Relaxed structures from a DFT study of a Ga dangling bond (backed by three As) near the interface of HfO2 on GaAs(110)

They can include metastable forms and reference structures, such as a clean host or a free molecule. Learned potentials proposed many of the starting structures, and made any amorphous part.

A periodic cell (As48Ga48H3Hf39O78, charge -1), relaxed in r2SCAN:
216
Lattice="11.3358 0 0 0 12.0234 0 -0.0142 0.5917 27.5038" pbc="T T T"
Ga 8.21 2.277 0.098
As 1.25 0.11 0.299
As 6.893 4.378 0.276
Ga 2.836 2.05 0.434
As 1.327 4.042 0.429
Ga 8.696 10.377 0.48
Ga 8.503 6.164 0.623
As 7.338 8.321 0.644
Ga 2.658 10.154 0.571
As 1.287 8.082 0.711
Ga 2.627 6.033 0.795
Ga 5.85 0.188 2.202
As 9.816 2.18 2.193
Ga 0.022 0.232 2.402
As 4.302 2.121 2.416
Ga 5.664 4.178 2.412
As 4.31 10.243 2.37
Ga 11.314 4.087 2.459
As 4.319 6.209 2.502
Ga 5.702 8.241 2.502
As 9.951 6.141 2.557
As 9.963 10.253 2.553
Ga 11.258 8.201 2.698
Ga 8.52 2.159 4.309
As 1.435 0.214 4.427
As 7.083 0.17 4.353
Ga 2.924 2.161 4.449
As 7.081 4.15 4.422
As 1.467 4.154 4.411
Ga 2.873 10.24 4.411
Ga 2.862 6.187 4.498
Ga 8.478 6.156 4.507
As 7.106 8.197 4.496
Ga 8.503 10.221 4.508
As 1.469 8.208 4.556
As 9.93 2.182 6.344
Ga 5.692 0.171 6.382
Ga 0.034 4.175 6.408
As 4.255 10.206 6.44
Ga 0.026 0.189 6.46
As 4.278 2.168 6.479
Ga 5.687 4.172 6.455
As 4.281 6.183 6.498
As 9.941 6.179 6.467
Ga 0.023 8.192 6.541
Ga 5.681 8.204 6.489
As 9.95 10.199 6.49
Ga 8.511 2.181 8.363
As 1.462 4.188 8.394
As 7.116 12.179 8.372
Ga 2.849 2.165 8.484
As 7.091 4.182 8.459
Ga 2.879 6.189 8.53
Ga 8.515 6.191 8.471
As 1.454 8.18 8.521
As 7.094 8.2 8.485
Ga 2.844 10.21 8.473
Ga 8.548 10.18 8.509
As 1.413 12.203 8.495
As 9.966 2.202 10.34
Ga 0.059 4.195 10.381
Ga 5.671 12.183 10.354
As 4.241 2.153 10.493
Ga 5.628 4.182 10.461
As 9.933 6.174 10.463
Ga 5.678 8.231 10.512
As 4.207 10.206 10.495
As 10.004 10.156 10.512
As 4.264 6.211 10.562
Ga 0.066 8.139 10.551
Ga 0.019 12.209 10.552
As 7.275 12.171 12.209
Ga 8.472 2.276 12.253
As 1.519 4.17 12.339
Ga 8.358 6.249 12.355
As 7.025 4.203 12.452
Ga 8.545 10.082 12.481
Ga 2.899 2.13 12.598
As 1.477 8.11 12.588
As 6.977 8.228 12.556
Ga 2.77 10.208 12.558
As 1.368 12.222 12.64
Ga 2.996 6.132 12.734
Ga 5.657 12.078 13.928
Ga 11.303 4.475 14.143
As 9.994 2.319 14.203
As 9.667 6.231 14.395
Ga 11.172 8.188 14.407
Ga 5.656 4.18 14.538
As 4.19 10.204 14.468
As 4.354 2.06 14.56
Ga 11.119 12.216 14.615
As 9.786 10.183 14.674
As 4.359 6.226 14.799
Ga 5.989 8.321 14.993
H 8.94 2.361 15.29
O 1.118 5 15.454
O 6.518 11.717 15.583
O 7.024 4.126 15.95
O 0.401 8.011 16.311
O 0.071 0.733 16.51
Hf 4.352 11.957 16.592
Hf 8.326 5.623 16.714
Hf 1.563 6.248 16.8
O 8.667 7.906 17.202
O 9.079 3.839 17.292
Hf 10.24 9.079 17.309
Hf 7.216 11.615 17.374
O 3.068 1.213 17.46
O 5.857 1.215 17.459
O 6.536 6.269 17.465
O 2.719 10.773 17.477
Hf 10.386 2.344 17.626
Hf 6.918 2.882 17.609
O 3.215 7.51 17.632
O 8.537 1.325 17.709
O 2.872 4.929 17.727
O 5.083 3.79 17.847
O 5.366 10.551 17.782
O 8.972 10.669 17.809
Hf 4.617 5.963 17.97
O 0.248 5.556 18.059
Hf 1.291 12.212 18.051
O 1.076 2.487 18.202
Hf 3.207 3.036 18.379
Hf 3.701 9.318 18.455
O 8.727 5.972 18.731
O 0.063 10.445 18.666
Hf 7.421 7.585 18.902
O 10.632 7.962 19.049
O 10.814 0.959 19.134
O 5.269 7.776 19.22
O 7.249 11.817 19.494
Hf 10.546 5.955 19.634
Hf 9.32 11.722 19.579
O 7.153 3.244 19.653
O 10.416 3.485 19.674
O 2.148 9.086 19.854
O 7.679 9.288 19.878
O 1.928 0.687 19.983
O 4.343 2.149 20.043
O 4.891 5.239 19.978
O 2.253 3.752 20.058
O 4.192 10.387 20.209
Hf 0.712 2.425 20.427
Hf 0.158 9.182 20.357
Hf 6.271 10.498 20.629
O 7.248 6.833 20.81
Hf 8.775 3.409 20.918
O 8.927 1.273 20.97
Hf 5.523 3.472 20.955
O 0.667 6.394 21.048
O 10.119 10.625 21.076
Hf 3.486 0.597 21.235
O 9.404 5.3 21.226
Hf 5.256 6.818 21.229
O 3.283 7.079 21.45
Hf 2.268 5.174 21.551
O 5.417 12.114 21.615
O 10.04 8.052 21.674
Hf 3.117 9.175 21.726
O 5.283 8.844 21.867
O 0.162 1.288 22.082
O 0.888 3.707 22.113
O 7.212 4.346 22.113
O 4.098 4.276 22.248
O 1.132 8.935 22.226
O 7.528 10.863 22.336
O 2.888 1.868 22.589
Hf 8.172 6.273 22.563
O 3.05 11.066 22.568
O 5.931 2.323 22.706
Hf 9.19 9.588 22.726
Hf 9.663 0.904 22.853
O 9.321 3.002 22.85
Hf 0.2 7.257 23.049
O 5.863 6.514 23.163
O 7.738 8.276 23.328
O 1.778 5.899 23.377
Hf 6.258 12.276 23.401
O 9.988 6.066 23.61
Hf 0.942 2.426 23.738
O 10.03 11.151 23.792
Hf 5.798 8.655 23.898
O 3.528 8.825 23.934
O 7.91 1.144 24.044
Hf 4.22 3.044 23.958
Hf 7.59 3.189 23.993
O 10.247 8.61 24.175
O 5.535 10.607 24.301
O 4.589 0.96 24.492
O 7.807 5.333 24.47
O 10.709 1.457 24.61
Hf 3.411 11.39 24.553
O 1.716 12.448 24.667
O 2.42 3.221 24.837
O 4.002 5.049 24.784
O 0.177 4.232 24.891
O 5.917 3.54 25.012
Hf 5.815 5.692 25.178
O 0.879 7.284 25.162
Hf 2.028 5.259 25.282
O 0.957 9.882 25.324
Hf 9.808 5.096 25.366
Hf 11.299 11.68 25.391
O 5.684 7.629 25.553
Hf 2.55 8.544 25.657
O 8.809 3.38 25.778
Hf 10.729 8.582 26.075
O 3.416 10.318 26.308
O 3.11 6.777 26.419
O 9.737 6.789 26.56
O 10.007 10.438 26.596
H 3.881 2.622 26.787
H 6.423 8.884 26.952
As 7.037 0.708 27.498

A periodic cell (As48Ga48H3Hf39O78, charge -1), relaxed in r2SCAN:
216
Lattice="11.3358 0 0 0 12.0234 0 -0.0142 0.5917 27.5038" pbc="T T T"
Ga 8.212 2.269 0.104
As 1.24 0.104 0.296
As 6.894 4.367 0.278
Ga 2.817 2.048 0.431
As 1.297 4.036 0.426
Ga 8.684 10.378 0.462
Ga 8.487 6.165 0.612
As 7.326 8.326 0.625
Ga 2.643 10.144 0.567
As 1.276 8.074 0.708
Ga 2.608 6.022 0.779
Ga 5.83 0.195 2.183
As 9.8 2.18 2.189
Ga 0.007 0.236 2.392
As 4.282 2.129 2.407
Ga 5.649 4.18 2.397
As 4.294 10.251 2.359
Ga 11.284 4.095 2.453
As 4.312 6.215 2.452
As 9.928 6.151 2.548
Ga 5.686 8.252 2.473
As 9.943 10.263 2.535
Ga 11.233 8.211 2.679
As 7.052 0.185 4.336
Ga 8.493 2.167 4.294
As 1.418 0.229 4.412
Ga 2.896 2.181 4.431
As 1.441 4.172 4.394
As 7.059 4.159 4.406
Ga 2.836 6.205 4.417
Ga 2.852 10.255 4.392
Ga 8.45 6.169 4.491
As 1.447 8.226 4.528
As 7.085 8.214 4.466
Ga 8.477 10.242 4.482
As 9.906 2.197 6.321
Ga 0.006 0.212 6.438
Ga 5.659 0.206 6.361
Ga -0.001 4.19 6.388
Ga 5.655 4.191 6.427
As 4.258 6.209 6.388
As 9.915 6.201 6.445
Ga 5.649 8.233 6.443
As 4.226 10.235 6.423
As 4.239 2.194 6.462
Ga 11.325 8.221 6.503
As 9.924 10.232 6.458
Ga 8.506 2.23 8.349
As 7.081 0.216 8.35
As 1.416 4.206 8.374
As 7.066 4.207 8.428
Ga 2.826 6.205 8.361
Ga 8.486 6.211 8.442
As 7.094 8.246 8.415
Ga 2.801 10.232 8.447
As 1.371 0.206 8.486
Ga 2.813 2.192 8.468
As 1.406 8.204 8.479
Ga 8.502 10.249 8.458
As 9.943 2.284 10.349
As 4.26 6.233 10.296
Ga 5.629 12.201 10.33
Ga 5.595 4.197 10.415
Ga 0.104 4.267 10.433
As 9.888 6.191 10.442
Ga 5.66 8.249 10.396
Ga 11.29 0.242 10.535
As 4.208 2.179 10.477
Ga 11.279 8.203 10.465
As 4.164 10.224 10.468
As 9.913 10.219 10.476
As 7.236 12.183 12.192
Ga 8.424 2.304 12.258
As 1.66 4.425 12.352
Ga 8.344 6.211 12.359
Ga 3.127 6.615 12.45
As 6.937 4.219 12.466
As 6.956 8.199 12.474
As 1.294 8.267 12.485
Ga 8.514 10.114 12.507
Ga 2.639 10.324 12.483
As 1.311 0.34 12.615
Ga 2.877 2.263 12.59
Ga 4.844 7.857 13.798
Ga 5.632 12.002 13.912
Ga 0.021 4.509 14.114
As 9.998 2.377 14.157
As 9.654 6.226 14.396
Ga 11.115 8.203 14.406
As 4.064 10.172 14.404
As 4.332 1.988 14.555
Ga 5.649 4.109 14.626
Ga 11.094 12.267 14.621
As 9.752 10.231 14.696
H 8.999 2.539 15.282
As 4.292 5.993 15.255
O 1.02 4.858 15.59
O 6.469 11.621 15.579
O 7.068 4.083 15.988
O 0.399 7.97 16.291
O 0.1 0.748 16.507
Hf 4.376 11.913 16.609
Hf 8.355 5.603 16.759
Hf 1.588 6.187 16.817
O 8.668 7.924 17.207
O 9.111 3.827 17.345
Hf 10.277 9.063 17.321
O 5.879 1.18 17.442
Hf 7.255 11.612 17.356
O 3.115 1.184 17.492
O 6.607 6.296 17.511
O 2.75 10.751 17.484
Hf 6.939 2.855 17.644
O 8.554 1.306 17.679
Hf 10.423 2.335 17.657
O 3.219 7.506 17.686
O 2.884 4.915 17.825
O 5.401 10.487 17.763
O 8.993 10.648 17.825
O 5.114 3.756 17.887
Hf 4.646 5.968 17.963
O 0.298 5.558 18.137
Hf 1.317 12.198 18.06
O 1.11 2.453 18.234
Hf 3.248 3.014 18.419
Hf 3.728 9.3 18.483
O 0.103 10.42 18.655
O 8.78 5.978 18.757
Hf 7.482 7.586 18.949
O 10.823 0.922 19.135
O 10.653 7.963 19.058
O 5.324 7.792 19.245
O 7.248 11.794 19.472
Hf 9.324 11.691 19.599
O 7.186 3.209 19.682
O 10.447 3.445 19.7
Hf 10.582 5.964 19.685
O 2.177 9.083 19.882
O 7.75 9.293 19.941
O 1.947 0.646 20
O 4.956 5.2 20.044
O 4.381 2.116 20.071
O 2.294 3.704 20.102
O 4.221 10.39 20.225
Hf 0.191 9.178 20.371
Hf 0.743 2.394 20.453
Hf 6.297 10.485 20.652
O 7.293 6.819 20.837
Hf 8.806 3.382 20.939
O 8.937 1.239 20.979
Hf 5.555 3.45 20.993
O 0.708 6.374 21.085
O 10.162 10.614 21.087
Hf 3.515 0.567 21.246
Hf 5.294 6.81 21.229
O 9.43 5.271 21.252
O 3.319 7.056 21.464
Hf 2.313 5.143 21.574
O 5.449 12.09 21.647
O 10.076 8.027 21.668
Hf 3.144 9.154 21.748
O 5.31 8.841 21.887
O 0.176 1.26 22.096
O 0.913 3.683 22.134
O 7.241 4.317 22.139
O 1.158 8.915 22.245
O 4.109 4.221 22.292
O 7.568 10.863 22.351
O 2.908 1.823 22.611
Hf 8.193 6.241 22.591
O 3.077 11.04 22.586
O 5.963 2.292 22.749
Hf 9.211 9.559 22.722
Hf 9.676 0.869 22.863
O 9.342 2.967 22.866
Hf 0.226 7.232 23.059
O 5.886 6.489 23.171
O 7.758 8.256 23.338
O 1.813 5.88 23.396
Hf 6.286 12.252 23.435
O 10.01 6.046 23.629
Hf 0.958 2.398 23.751
O 10.05 11.119 23.796
Hf 5.819 8.629 23.915
O 3.549 8.797 23.948
Hf 4.24 3.006 23.993
Hf 7.614 3.16 24.015
O 7.94 1.116 24.077
O 10.261 8.587 24.171
O 5.562 10.578 24.325
O 4.612 0.932 24.527
O 7.831 5.305 24.493
O 10.723 1.429 24.619
Hf 3.428 11.37 24.568
O 1.732 12.421 24.684
O 4.021 5.014 24.816
O 2.433 3.191 24.854
O 0.195 4.204 24.893
O 5.943 3.514 25.039
Hf 5.834 5.664 25.188
O 0.881 7.26 25.172
Hf 2.044 5.23 25.291
O 0.962 9.857 25.325
Hf 9.835 5.075 25.385
Hf 11.308 11.657 25.397
O 5.7 7.598 25.566
Hf 2.551 8.523 25.657
O 8.837 3.36 25.8
Hf 10.728 8.564 26.074
O 3.418 10.295 26.318
O 3.112 6.76 26.418
O 9.734 6.779 26.566
O 10.005 10.422 26.594
H 3.875 2.621 26.796
H 6.412 8.898 26.934
As 7.025 0.711 27.486

A periodic cell (As48Ga48H3Hf39O78, net moment 1 μB), relaxed in r2SCAN:
216
Lattice="11.3358 0 0 0 12.0234 0 -0.0142 0.5917 27.5038" pbc="T T T"
Ga 8.208 2.273 0.105
As 1.251 0.109 0.3
As 6.895 4.375 0.282
Ga 2.835 2.05 0.432
As 1.324 4.041 0.428
Ga 8.693 10.378 0.482
Ga 8.5 6.165 0.625
As 7.338 8.322 0.645
Ga 2.658 10.155 0.573
As 1.29 8.081 0.713
Ga 2.625 6.03 0.796
Ga 5.847 0.186 2.197
As 9.816 2.177 2.193
Ga 0.021 0.231 2.401
As 4.3 2.119 2.413
Ga 5.661 4.175 2.412
As 4.311 10.241 2.369
Ga 11.31 4.086 2.455
As 4.319 6.207 2.499
Ga 5.7 8.239 2.497
As 9.951 6.139 2.557
As 9.963 10.252 2.553
Ga 11.255 8.2 2.695
As 7.082 0.168 4.349
Ga 8.518 2.156 4.304
As 1.435 0.211 4.425
Ga 2.922 2.159 4.442
As 7.081 4.146 4.419
As 1.466 4.151 4.406
Ga 2.871 10.237 4.403
Ga 2.859 6.185 4.486
Ga 8.475 6.153 4.502
As 7.106 8.195 4.49
Ga 8.5 10.22 4.503
As 1.469 8.206 4.551
As 9.931 2.178 6.338
Ga 5.691 0.169 6.371
Ga 0.032 4.171 6.397
Ga 5.687 4.166 6.445
As 4.256 10.204 6.431
Ga 0.025 0.186 6.452
As 4.278 2.164 6.472
As 4.282 6.179 6.485
As 9.941 6.176 6.462
Ga 0.02 8.19 6.529
Ga 5.677 8.201 6.472
As 9.95 10.197 6.485
Ga 8.517 2.175 8.354
As 1.463 4.182 8.384
As 7.095 4.175 8.449
As 7.117 12.178 8.364
Ga 2.85 2.16 8.47
Ga 2.873 6.185 8.5
Ga 8.515 6.183 8.459
As 1.453 8.178 8.512
As 7.101 8.197 8.467
Ga 2.841 10.207 8.452
Ga 8.549 10.182 8.498
As 1.415 12.199 8.489
As 9.976 2.193 10.334
Ga 5.679 12.185 10.342
Ga 0.064 4.186 10.367
Ga 5.635 4.171 10.441
As 4.244 2.149 10.483
As 4.268 6.202 10.527
As 9.94 6.166 10.45
Ga 0.062 8.137 10.534
Ga 5.658 8.229 10.457
As 4.209 10.21 10.476
As 10.004 10.154 10.506
Ga 0.029 12.201 10.545
As 7.28 12.179 12.207
Ga 8.498 2.272 12.252
As 1.518 4.157 12.333
As 7.034 4.189 12.437
Ga 8.394 6.208 12.354
As 7.041 8.225 12.463
Ga 8.578 10.122 12.492
Ga 2.758 10.196 12.512
Ga 2.91 2.121 12.582
As 1.464 8.107 12.577
As 1.374 12.218 12.645
Ga 2.972 6.131 12.653
Ga 5.683 12.089 13.938
As 10.014 2.333 14.206
Ga 11.323 4.492 14.153
As 9.672 6.238 14.407
Ga 11.177 8.194 14.417
As 4.182 10.212 14.44
Ga 5.691 4.147 14.519
As 4.346 2.05 14.563
Ga 5.698 8.208 14.561
Ga 11.127 12.227 14.629
As 9.795 10.192 14.676
As 4.293 6.154 14.765
H 8.961 2.379 15.295
O 1.158 5.054 15.431
O 6.512 11.691 15.594
O 7.017 4.136 15.952
O 0.392 8.022 16.318
O 0.075 0.732 16.515
Hf 4.365 11.948 16.618
Hf 8.313 5.633 16.721
Hf 1.553 6.263 16.828
O 8.628 7.932 17.196
O 9.06 3.841 17.302
Hf 10.227 9.084 17.322
O 6.515 6.332 17.413
Hf 7.232 11.634 17.388
O 3.075 1.208 17.469
O 5.85 1.213 17.464
O 2.73 10.77 17.478
Hf 10.384 2.353 17.643
Hf 6.921 2.885 17.617
O 3.225 7.505 17.624
O 8.525 1.335 17.694
O 2.877 4.934 17.721
O 5.086 3.8 17.846
O 5.377 10.525 17.771
O 8.98 10.684 17.814
O 0.222 5.542 18.047
Hf 4.627 5.96 18.004
Hf 1.289 12.206 18.058
O 1.075 2.484 18.203
Hf 3.205 3.037 18.384
Hf 3.701 9.311 18.47
O 8.705 5.978 18.728
O 0.067 10.434 18.671
Hf 7.41 7.593 18.921
O 10.613 7.956 19.045
O 10.806 0.952 19.133
O 5.268 7.777 19.228
O 7.246 11.815 19.496
Hf 10.533 5.951 19.637
Hf 9.321 11.714 19.606
O 7.153 3.24 19.655
O 10.41 3.477 19.673
O 2.149 9.079 19.856
O 7.689 9.296 19.878
O 1.925 0.687 19.986
O 4.341 2.153 20.038
O 4.912 5.244 19.976
O 2.25 3.757 20.056
O 4.197 10.383 20.213
Hf 0.713 2.423 20.436
Hf 0.159 9.166 20.364
Hf 6.272 10.495 20.645
O 7.244 6.839 20.823
Hf 8.772 3.405 20.93
O 8.926 1.266 20.978
Hf 5.524 3.466 20.965
O 0.663 6.4 21.033
O 10.129 10.613 21.085
Hf 3.485 0.6 21.241
O 9.399 5.299 21.223
Hf 5.253 6.807 21.26
O 3.281 7.077 21.447
Hf 2.257 5.177 21.554
O 5.418 12.116 21.616
O 10.037 8.047 21.68
Hf 3.118 9.175 21.736
O 5.286 8.838 21.874
O 0.157 1.291 22.087
O 0.879 3.709 22.112
O 7.212 4.348 22.117
O 4.101 4.291 22.241
O 1.133 8.93 22.228
O 7.53 10.864 22.339
O 2.885 1.879 22.582
Hf 8.172 6.274 22.576
O 3.049 11.069 22.569
O 5.926 2.325 22.707
Hf 9.192 9.585 22.739
Hf 9.66 0.904 22.869
O 9.318 3.003 22.857
Hf 0.196 7.257 23.06
O 5.866 6.513 23.18
O 7.737 8.276 23.338
O 1.772 5.898 23.377
Hf 6.254 12.28 23.407
O 9.987 6.059 23.613
Hf 0.936 2.43 23.746
O 10.027 11.15 23.801
Hf 5.797 8.658 23.912
O 3.528 8.822 23.935
Hf 4.217 3.051 23.959
Hf 7.59 3.193 24.007
O 7.905 1.147 24.051
O 10.251 8.607 24.181
O 5.532 10.61 24.303
O 4.583 0.965 24.489
O 7.805 5.335 24.481
O 10.706 1.457 24.618
Hf 3.406 11.394 24.558
O 1.714 12.454 24.666
O 2.419 3.224 24.836
O 4.001 5.053 24.782
O 0.176 4.231 24.892
O 5.913 3.539 25.016
Hf 5.812 5.692 25.198
O 0.881 7.283 25.165
Hf 2.027 5.261 25.287
O 0.959 9.883 25.326
Hf 9.809 5.096 25.375
Hf 11.3 11.679 25.399
O 5.678 7.631 25.564
Hf 2.552 8.544 25.663
O 8.809 3.379 25.782
Hf 10.731 8.582 26.086
O 3.417 10.319 26.309
O 3.111 6.775 26.42
O 9.738 6.79 26.564
O 10.01 10.437 26.601
H 3.88 2.623 26.785
H 6.422 8.888 26.954
As 7.034 0.707 27.496

A periodic cell (As48Ga48H3Hf39O78, net moment 1 μB), relaxed in r2SCAN:
216
Lattice="11.3358 0 0 0 12.0234 0 -0.0142 0.5917 27.5038" pbc="T T T"
Ga 8.208 2.271 0.108
As 1.253 0.107 0.301
As 6.895 4.374 0.283
Ga 2.837 2.048 0.433
As 1.327 4.038 0.431
Ga 8.694 10.377 0.484
Ga 8.5 6.164 0.627
As 7.339 8.321 0.644
Ga 2.659 10.152 0.574
As 1.292 8.079 0.715
Ga 2.626 6.027 0.798
Ga 5.849 0.184 2.198
As 9.818 2.175 2.193
Ga 0.022 0.229 2.4
As 4.303 2.117 2.413
Ga 5.663 4.173 2.412
As 4.313 10.24 2.369
Ga 11.311 4.084 2.456
As 4.322 6.206 2.498
Ga 5.702 8.238 2.495
As 9.953 6.138 2.556
As 9.965 10.251 2.553
Ga 11.256 8.198 2.696
As 7.084 0.166 4.348
Ga 8.52 2.154 4.303
As 1.439 0.209 4.423
Ga 2.924 2.158 4.441
As 1.469 4.15 4.406
As 7.085 4.145 4.417
Ga 2.873 10.236 4.402
Ga 2.86 6.184 4.484
Ga 8.478 6.152 4.501
As 7.11 8.193 4.485
Ga 8.504 10.218 4.503
As 1.471 8.205 4.551
As 9.934 2.175 6.335
Ga 0.03 0.184 6.449
Ga 5.693 0.169 6.37
Ga 0.035 4.168 6.396
Ga 5.688 4.168 6.44
As 4.259 10.203 6.429
As 4.282 2.165 6.469
As 4.284 6.18 6.48
As 9.946 6.174 6.459
Ga 0.024 8.188 6.53
Ga 5.679 8.201 6.464
As 9.955 10.196 6.484
Ga 8.517 2.179 8.348
As 1.466 4.178 8.381
As 7.097 4.175 8.443
As 7.118 12.181 8.364
Ga 2.856 2.16 8.467
Ga 2.877 6.18 8.496
Ga 8.518 6.181 8.451
As 1.456 8.174 8.514
As 7.108 8.198 8.45
Ga 2.846 10.202 8.452
Ga 8.548 10.186 8.491
As 1.423 12.198 8.483
As 9.973 2.199 10.328
Ga 5.674 12.18 10.339
Ga 0.076 4.184 10.369
Ga 5.633 4.168 10.43
As 9.946 6.157 10.44
Ga 5.676 8.228 10.448
As 4.244 2.148 10.484
As 4.277 6.203 10.522
Ga 0.053 8.136 10.53
As 4.21 10.203 10.479
As 10.007 10.16 10.495
Ga 0.023 12.211 10.526
As 7.274 12.175 12.209
Ga 8.498 2.264 12.251
As 1.533 4.187 12.336
As 7.032 4.18 12.431
Ga 8.418 6.177 12.353
As 7.105 8.22 12.433
Ga 8.608 10.147 12.5
Ga 2.717 10.229 12.488
Ga 2.906 2.137 12.581
As 1.443 8.126 12.577
As 1.348 12.253 12.631
Ga 2.99 6.183 12.658
Ga 5.1 8.103 13.801
Ga 5.676 12.069 13.941
As 10.009 2.343 14.206
Ga -0.007 4.492 14.155
As 9.672 6.236 14.416
Ga 11.164 8.201 14.421
As 4.109 10.247 14.437
Ga 5.708 4.104 14.52
As 4.344 2.028 14.564
Ga 11.125 12.242 14.633
As 9.795 10.21 14.692
As 4.27 6.066 14.834
H 8.952 2.406 15.289
O 1.146 5.034 15.457
O 6.492 11.663 15.602
O 7.024 4.127 15.958
O 0.386 8.016 16.322
O 0.079 0.74 16.519
Hf 4.366 11.946 16.636
Hf 8.313 5.628 16.726
Hf 1.543 6.256 16.842
O 8.62 7.941 17.196
O 9.06 3.839 17.315
Hf 10.227 9.084 17.328
O 6.514 6.356 17.388
Hf 7.235 11.633 17.392
O 3.077 1.209 17.479
O 5.854 1.208 17.469
O 2.733 10.769 17.49
Hf 6.923 2.881 17.626
O 3.223 7.503 17.621
O 8.526 1.332 17.69
Hf 10.386 2.353 17.652
O 2.871 4.936 17.742
O 5.087 3.796 17.847
O 5.385 10.507 17.785
O 8.982 10.684 17.822
Hf 4.627 5.96 17.996
O 0.213 5.537 18.062
Hf 1.29 12.206 18.064
O 1.076 2.483 18.214
Hf 3.207 3.037 18.394
Hf 3.7 9.304 18.477
O 8.697 5.979 18.732
O 0.07 10.43 18.674
Hf 7.407 7.594 18.924
O 10.607 7.956 19.05
O 10.804 0.948 19.137
O 5.268 7.773 19.229
O 7.246 11.815 19.498
Hf 10.525 5.954 19.648
Hf 9.32 11.71 19.615
O 7.155 3.234 19.662
O 10.409 3.472 19.683
O 2.148 9.071 19.861
O 7.69 9.297 19.88
O 1.923 0.682 19.993
O 4.342 2.149 20.043
O 4.926 5.239 19.974
O 2.252 3.751 20.067
O 4.191 10.381 20.22
Hf 0.713 2.42 20.444
Hf 0.159 9.163 20.369
Hf 6.268 10.493 20.643
O 7.244 6.841 20.828
Hf 8.772 3.401 20.938
O 8.925 1.262 20.985
Hf 5.525 3.464 20.969
O 0.66 6.399 21.038
O 10.132 10.61 21.09
Hf 3.484 0.597 21.245
O 9.395 5.296 21.229
Hf 5.252 6.8 21.261
O 3.281 7.072 21.447
Hf 2.255 5.175 21.559
O 5.418 12.113 21.617
O 10.035 8.044 21.684
Hf 3.118 9.171 21.741
O 5.285 8.834 21.875
O 0.156 1.288 22.094
O 0.876 3.708 22.119
O 7.211 4.345 22.122
O 4.102 4.292 22.242
O 1.132 8.927 22.233
O 7.529 10.86 22.34
O 2.885 1.878 22.586
Hf 8.168 6.273 22.582
O 3.049 11.066 22.574
O 5.926 2.322 22.712
Hf 9.19 9.583 22.742
Hf 9.66 0.901 22.877
O 9.318 3 22.864
Hf 0.194 7.256 23.066
O 5.866 6.51 23.182
O 7.737 8.274 23.343
O 1.77 5.897 23.382
Hf 6.253 12.277 23.409
O 9.985 6.057 23.616
Hf 0.934 2.428 23.752
O 10.025 11.147 23.806
Hf 5.795 8.655 23.912
O 3.528 8.815 23.935
Hf 4.216 3.05 23.961
Hf 7.588 3.19 24.012
O 7.903 1.143 24.056
O 10.25 8.605 24.185
O 5.53 10.607 24.304
O 4.583 0.964 24.492
O 7.803 5.333 24.486
O 10.705 1.455 24.625
Hf 3.405 11.394 24.562
O 1.713 12.454 24.67
O 2.419 3.222 24.84
O 4 5.051 24.783
O 0.175 4.228 24.897
O 5.911 3.538 25.021
Hf 5.811 5.69 25.201
O 0.88 7.282 25.169
Hf 2.027 5.259 25.291
O 0.96 9.881 25.327
Hf 9.807 5.093 25.378
Hf 11.301 11.676 25.404
O 5.676 7.629 25.565
Hf 2.553 8.542 25.665
O 8.808 3.376 25.785
Hf 10.731 8.58 26.089
O 3.419 10.316 26.311
O 3.111 6.773 26.422
O 9.738 6.788 26.567
O 10.011 10.435 26.605
H 3.882 2.62 26.785
H 6.425 8.886 26.952
As 7.035 0.705 27.497
